Relaxed structures from a DFT study of aniline adsorbed on amorphous HfO2 with 6.7 OH per nm²

They can include metastable forms and reference structures, such as a clean host or a free molecule. Learned potentials proposed many of the starting structures, and made any amorphous part.

A slab (C6H21Hf28NO63), relaxed in r2SCAN+rVV10 with the first 49 atoms held:
119
Lattice="11.0452 0 0 -0.3012 10.8186 0 0 0 34" pbc="T T F"
H 3.936 6.808 5
O 4.146 7.473 5.655
H 0.503 1.544 6.021
H 2.618 3.776 6.006
O 1.034 0.885 6.479
O 1.971 3.436 6.627
H 6.892 8.544 6.691
O 1.544 9.102 6.869
O 9.528 8.735 7.066
Hf 3.057 7.979 7.209
H 4.377 10.627 7.22
O 2.018 6.307 7.3
O 4.565 9.685 7.311
O 6.901 8.257 7.61
Hf -0.088 9.996 7.559
O 10.165 4.413 7.75
Hf 2.333 1.742 7.914
O 4.261 1.958 7.916
Hf 1.026 4.792 7.981
H 6.879 6.044 7.958
O 9.872 0.572 8.287
O 6.962 5.309 8.578
O 7.571 2.533 8.751
Hf 8.725 8.243 8.782
O 1.72 0.124 8.932
Hf 5.617 9.168 9.042
O 1.548 3.061 9.13
Hf 8.717 4.309 9.109
O 3.958 7.954 9.117
Hf 5.618 2.347 9.356
O 9.403 6.454 9.389
O 10.53 9.066 9.431
O 5.564 0.263 9.567
Hf 8.797 1.012 9.78
O 7.66 9.826 9.836
O 0.983 5.385 9.872
O 5.046 4.194 9.951
O 6.887 7.56 9.973
O 9.74 2.813 10.215
Hf 6.206 5.764 10.69
O 1.466 8.172 10.661
Hf 0.733 10.249 10.7
Hf -0.152 6.857 10.828
Hf 0.517 3.438 10.92
O 7.726 4.499 10.956
O 4.279 2.079 11.061
O 6.846 1.814 11.203
Hf 3.387 7.977 11.179
O 5.192 9.052 11.168
O 9.961 0.164 11.264
O 0.982 1.478 11.339
O 4.174 6.114 11.327
Hf 5.161 0.3 11.63
O 10.3 5.039 11.601
O 2.799 10.175 11.551
Hf 4.02 4.005 11.753
O 9.412 8.098 11.78
Hf 7.383 8.68 11.755
O 2.089 3.855 12.16
O 6.769 6.864 12.484
O 6.688 10.453 12.49
Hf 7.481 3.142 12.607
O 5.76 4.245 12.606
O 0.457 9.909 12.729
O 0.395 6.874 12.913
Hf 10.79 1.068 12.989
O 8.859 1.732 13.244
O -0.075 3.156 13.23
O 3.019 8.106 13.239
O 4.432 0.164 13.526
Hf 10.209 5.157 13.587
Hf 10.159 8.605 13.735
O 8.268 4.71 13.786
O 7.97 8.777 13.835
Hf 2.254 10.084 13.754
H 5.751 4.935 13.871
O 3.189 5.182 14.004
Hf 7.918 0.14 14.13
O 1.574 1.223 14.075
O 6.575 1.888 14.111
Hf 1.849 3.324 14.162
O 3.897 2.853 14.339
Hf 1.923 6.8 14.364
O 9.637 10.534 14.403
Hf 7.41 6.726 14.453
O 9.473 6.864 14.608
O 0.746 5.051 14.814
O 5.826 5.35 14.809
O 1.002 8.617 14.864
Hf 4.947 1.302 15.094
O 6.327 7.937 15.708
O 3.122 10.661 15.709
O 6.249 10.686 15.686
Hf 4.181 4.629 15.765
H 6.138 9.711 15.845
H 7.662 3.338 15.97
O 2.984 6.439 16.16
O 2.354 3.589 16.254
H 5.68 7.489 16.265
H 2.511 10.72 16.448
H 9.272 1.523 16.529
O 5.061 2.777 16.621
C 8.534 3.542 16.58
H 1.646 4.135 16.62
N 7.84 5.872 16.717
C 9.445 2.536 16.878
C 8.767 4.844 17.029
H 6.879 5.625 17.005
H 3.167 6.932 16.961
H 8.083 6.729 17.202
H 5.718 2.901 17.31
O 5.088 5.427 17.448
C 10.588 2.809 17.622
H 0.253 2.022 17.842
C 9.918 5.122 17.763
C 10.815 4.107 18.066
H 10.105 6.137 18.099
H 4.986 5.109 18.346
H 0.652 4.333 18.657

A slab (C6H21Hf28NO63), relaxed in r2SCAN+rVV10 with the first 49 atoms held:
119
Lattice="11.0452 0 0 -0.3012 10.8186 0 0 0 34" pbc="T T F"
H 3.936 6.808 5
O 4.146 7.473 5.655
H 0.503 1.544 6.021
H 2.618 3.776 6.006
O 1.034 0.885 6.479
O 1.971 3.436 6.627
H 6.892 8.544 6.691
O 1.544 9.102 6.869
O 9.528 8.735 7.066
Hf 3.057 7.979 7.209
H 4.377 10.627 7.22
O 2.018 6.307 7.3
O 4.565 9.685 7.311
O 6.901 8.257 7.61
Hf -0.088 9.996 7.559
O 10.165 4.413 7.75
Hf 2.333 1.742 7.914
O 4.261 1.958 7.916
Hf 1.026 4.792 7.981
H 6.879 6.044 7.958
O 9.872 0.572 8.287
O 6.962 5.309 8.578
O 7.571 2.533 8.751
Hf 8.725 8.243 8.782
O 1.72 0.124 8.932
Hf 5.617 9.168 9.042
O 1.548 3.061 9.13
Hf 8.717 4.309 9.109
O 3.958 7.954 9.117
Hf 5.618 2.347 9.356
O 9.403 6.454 9.389
O 10.53 9.066 9.431
O 5.564 0.263 9.567
Hf 8.797 1.012 9.78
O 7.66 9.826 9.836
O 0.983 5.385 9.872
O 5.046 4.194 9.951
O 6.887 7.56 9.973
O 9.74 2.813 10.215
Hf 6.206 5.764 10.69
O 1.466 8.172 10.661
Hf 0.733 10.249 10.7
Hf -0.152 6.857 10.828
Hf 0.517 3.438 10.92
O 7.726 4.499 10.956
O 4.279 2.079 11.061
O 6.846 1.814 11.203
Hf 3.387 7.977 11.179
O 5.192 9.052 11.168
O 9.96 0.164 11.253
O 0.987 1.48 11.342
O 4.175 6.113 11.335
O 2.793 10.167 11.54
Hf 5.172 0.299 11.637
O 10.293 5.039 11.584
Hf 4.027 3.992 11.775
O 9.398 8.09 11.793
Hf 7.371 8.714 11.762
O 2.082 3.898 12.159
O 6.729 6.896 12.474
O 6.68 10.465 12.539
Hf 7.48 3.12 12.616
O 5.779 4.242 12.607
O 0.451 9.9 12.72
O 0.387 6.868 12.916
Hf 10.777 1.059 12.973
O -0.086 3.156 13.214
O 3.009 8.116 13.25
O 8.855 1.717 13.283
O 4.391 0.186 13.505
Hf 10.219 5.153 13.565
Hf 10.152 8.582 13.738
Hf 2.24 10.081 13.745
O 8.278 4.705 13.784
H 5.801 4.86 13.917
O 7.943 8.761 13.861
O 3.197 5.228 14.024
O 1.533 1.232 14.088
O 6.564 1.879 14.133
Hf 1.852 3.324 14.146
Hf 7.916 0.148 14.229
O 3.878 2.866 14.218
Hf 7.419 6.692 14.381
Hf 1.915 6.806 14.381
O 9.655 10.496 14.368
O 9.464 6.83 14.629
O 0.733 5.04 14.822
O 5.881 5.306 14.837
O 0.977 8.62 14.864
Hf 4.894 1.344 15.065
O 6.074 10.615 15.645
O 3.081 10.69 15.694
H 10.041 3.181 15.824
Hf 4.179 4.703 15.793
H 5.926 9.675 15.856
O 6.648 7.619 15.983
H 9.817 0.773 16.219
O 2.366 3.564 16.228
O 2.914 6.458 16.193
H 2.469 10.749 16.431
N 8.848 0.935 16.48
O 5.04 2.845 16.573
C 9.334 3.304 16.638
H 1.695 4.123 16.638
H 6.058 7.096 16.552
H 9.672 5.407 16.835
H 3.139 6.934 16.995
H 8.533 0.168 17.065
C 8.639 2.188 17.099
H 5.803 2.928 17.157
C 9.122 4.55 17.208
O 4.933 5.596 17.452
H 5.691 5.203 17.892
C 7.734 2.33 18.151
C 8.21 4.699 18.249
H 7.21 1.458 18.53
C 7.525 3.583 18.722
H 8.047 5.673 18.694
H 6.832 3.679 19.551

A slab (C6H21Hf28NO63), relaxed in r2SCAN+rVV10 with the first 49 atoms held:
119
Lattice="11.0452 0 0 -0.3012 10.8186 0 0 0 34" pbc="T T F"
H 3.936 6.808 5
O 4.146 7.473 5.655
H 0.503 1.544 6.021
H 2.618 3.776 6.006
O 1.034 0.885 6.479
O 1.971 3.436 6.627
H 6.892 8.544 6.691
O 1.544 9.102 6.869
O 9.528 8.735 7.066
Hf 3.057 7.979 7.209
H 4.377 10.627 7.22
O 2.018 6.307 7.3
O 4.565 9.685 7.311
O 6.901 8.257 7.61
Hf -0.088 9.996 7.559
O 10.165 4.413 7.75
Hf 2.333 1.742 7.914
O 4.261 1.958 7.916
Hf 1.026 4.792 7.981
H 6.879 6.044 7.958
O 9.872 0.572 8.287
O 6.962 5.309 8.578
O 7.571 2.533 8.751
Hf 8.725 8.243 8.782
O 1.72 0.124 8.932
Hf 5.617 9.168 9.042
O 1.548 3.061 9.13
Hf 8.717 4.309 9.109
O 3.958 7.954 9.117
Hf 5.618 2.347 9.356
O 9.403 6.454 9.389
O 10.53 9.066 9.431
O 5.564 0.263 9.567
Hf 8.797 1.012 9.78
O 7.66 9.826 9.836
O 0.983 5.385 9.872
O 5.046 4.194 9.951
O 6.887 7.56 9.973
O 9.74 2.813 10.215
Hf 6.206 5.764 10.69
O 1.466 8.172 10.661
Hf 0.733 10.249 10.7
Hf -0.152 6.857 10.828
Hf 0.517 3.438 10.92
O 7.726 4.499 10.956
O 4.279 2.079 11.061
O 6.846 1.814 11.203
Hf 3.387 7.977 11.179
O 5.192 9.052 11.168
O 9.96 0.164 11.253
O 0.988 1.48 11.343
O 4.175 6.113 11.335
O 2.793 10.167 11.539
Hf 5.172 0.299 11.637
O 10.293 5.039 11.584
Hf 4.028 3.992 11.775
O 9.398 8.09 11.793
Hf 7.371 8.714 11.762
O 2.081 3.897 12.159
O 6.729 6.896 12.474
O 6.68 10.465 12.539
Hf 7.48 3.12 12.617
O 5.779 4.242 12.608
O 0.451 9.899 12.719
O 0.387 6.867 12.916
Hf 10.777 1.059 12.973
O -0.086 3.156 13.214
O 3.009 8.115 13.25
O 8.855 1.717 13.284
O 4.392 0.184 13.506
Hf 10.22 5.154 13.565
Hf 10.153 8.582 13.738
Hf 2.24 10.081 13.745
O 8.279 4.705 13.784
H 5.801 4.861 13.918
O 7.943 8.761 13.861
O 3.197 5.228 14.024
O 1.532 1.232 14.089
O 6.564 1.878 14.132
Hf 1.852 3.324 14.146
Hf 7.916 0.147 14.229
O 3.877 2.865 14.217
Hf 7.42 6.691 14.381
Hf 1.915 6.806 14.38
O 9.654 10.495 14.368
O 9.464 6.83 14.629
O 0.733 5.04 14.822
O 5.881 5.307 14.836
O 0.977 8.62 14.863
Hf 4.894 1.345 15.065
O 6.074 10.616 15.646
O 3.081 10.69 15.694
H 10.021 3.202 15.839
Hf 4.179 4.703 15.793
H 5.926 9.676 15.858
O 6.655 7.616 15.987
H 9.824 0.788 16.208
O 2.366 3.566 16.228
O 2.915 6.459 16.192
H 2.468 10.751 16.431
N 8.854 0.933 16.476
O 5.04 2.845 16.572
H 1.696 4.126 16.636
H 6.066 7.094 16.557
C 9.311 3.308 16.654
H 9.617 5.416 16.866
H 3.14 6.937 16.993
H 8.556 0.159 17.059
C 8.631 2.18 17.106
H 5.799 2.924 17.162
C 9.081 4.547 17.234
O 4.932 5.594 17.454
H 5.688 5.199 17.895
C 7.723 2.3 18.157
C 8.167 4.674 18.276
H 7.208 1.419 18.527
C 7.497 3.546 18.74
H 7.992 5.642 18.729
H 6.801 3.625 19.568

A slab (C6H21Hf28NO63), relaxed in r2SCAN+rVV10 with the first 49 atoms held:
119
Lattice="11.0452 0 0 -0.3012 10.8186 0 0 0 34" pbc="T T F"
H 3.936 6.808 5
O 4.146 7.473 5.655
H 0.503 1.544 6.021
H 2.618 3.776 6.006
O 1.034 0.885 6.479
O 1.971 3.436 6.627
H 6.892 8.544 6.691
O 1.544 9.102 6.869
O 9.528 8.735 7.066
Hf 3.057 7.979 7.209
H 4.377 10.627 7.22
O 2.018 6.307 7.3
O 4.565 9.685 7.311
O 6.901 8.257 7.61
Hf -0.088 9.996 7.559
O 10.165 4.413 7.75
Hf 2.333 1.742 7.914
O 4.261 1.958 7.916
Hf 1.026 4.792 7.981
H 6.879 6.044 7.958
O 9.872 0.572 8.287
O 6.962 5.309 8.578
O 7.571 2.533 8.751
Hf 8.725 8.243 8.782
O 1.72 0.124 8.932
Hf 5.617 9.168 9.042
O 1.548 3.061 9.13
Hf 8.717 4.309 9.109
O 3.958 7.954 9.117
Hf 5.618 2.347 9.356
O 9.403 6.454 9.389
O 10.53 9.066 9.431
O 5.564 0.263 9.567
Hf 8.797 1.012 9.78
O 7.66 9.826 9.836
O 0.983 5.385 9.872
O 5.046 4.194 9.951
O 6.887 7.56 9.973
O 9.74 2.813 10.215
Hf 6.206 5.764 10.69
O 1.466 8.172 10.661
Hf 0.733 10.249 10.7
Hf -0.152 6.857 10.828
Hf 0.517 3.438 10.92
O 7.726 4.499 10.956
O 4.279 2.079 11.061
O 6.846 1.814 11.203
Hf 3.387 7.977 11.179
O 5.192 9.052 11.168
O 9.975 0.167 11.25
O 0.997 1.488 11.341
O 4.179 6.121 11.343
Hf 5.151 0.296 11.633
O 10.291 5.045 11.604
O 2.795 10.189 11.554
Hf 7.384 8.697 11.745
Hf 4.041 3.968 11.817
O 9.409 8.104 11.8
O 2.077 3.961 12.149
O 6.752 6.894 12.47
O 6.697 10.463 12.489
Hf 7.496 3.142 12.577
O 5.815 4.301 12.595
O 0.454 9.912 12.73
O 0.394 6.879 12.922
Hf 10.789 1.064 12.977
O 8.859 1.726 13.24
O -0.065 3.153 13.204
O 3.011 8.124 13.245
O 4.466 0.114 13.537
Hf 10.247 5.154 13.592
O 8.301 4.684 13.847
Hf 10.164 8.612 13.756
Hf 2.261 10.099 13.76
H 5.803 4.915 13.896
O 7.936 8.772 13.856
O 3.893 2.84 13.962
Hf 7.899 0.147 14.145
O 1.559 1.229 14.07
O 6.571 1.912 14.069
Hf 1.868 3.327 14.118
O 3.227 5.255 14.059
Hf 7.453 6.725 14.388
Hf 1.92 6.822 14.376
O 9.621 10.534 14.39
O 9.488 6.845 14.621
O 0.778 5.032 14.813
O 5.889 5.357 14.824
O 0.993 8.648 14.865
Hf 4.888 1.443 15.009
H 9.185 2.289 15.529
O 3.108 10.789 15.703
O 6.21 10.814 15.703
H 7.757 4.155 15.79
Hf 4.203 4.812 15.827
O 6.785 7.553 16.069
H 6.074 9.931 16.078
O 2.558 3.456 16.154
O 2.942 6.548 16.187
H 0.145 1.096 16.34
H 2.794 0.076 16.434
C 9.63 2.548 16.485
O 5.189 2.979 16.46
H 6.154 7.093 16.643
H 6.108 3.17 16.742
H 1.862 3.676 16.787
N 7.841 4.138 16.806
C 10.771 1.899 16.936
H 3.069 7.011 17.018
C 9.045 3.571 17.239
H 7.66 5.062 17.182
O 4.922 5.668 17.517
C 0.318 2.28 18.138
H 5.433 5.124 18.121
C 9.65 3.96 18.435
H 1.205 1.773 18.498
C 10.8 3.318 18.874
H 9.217 4.766 19.019
H 0.212 3.63 19.806
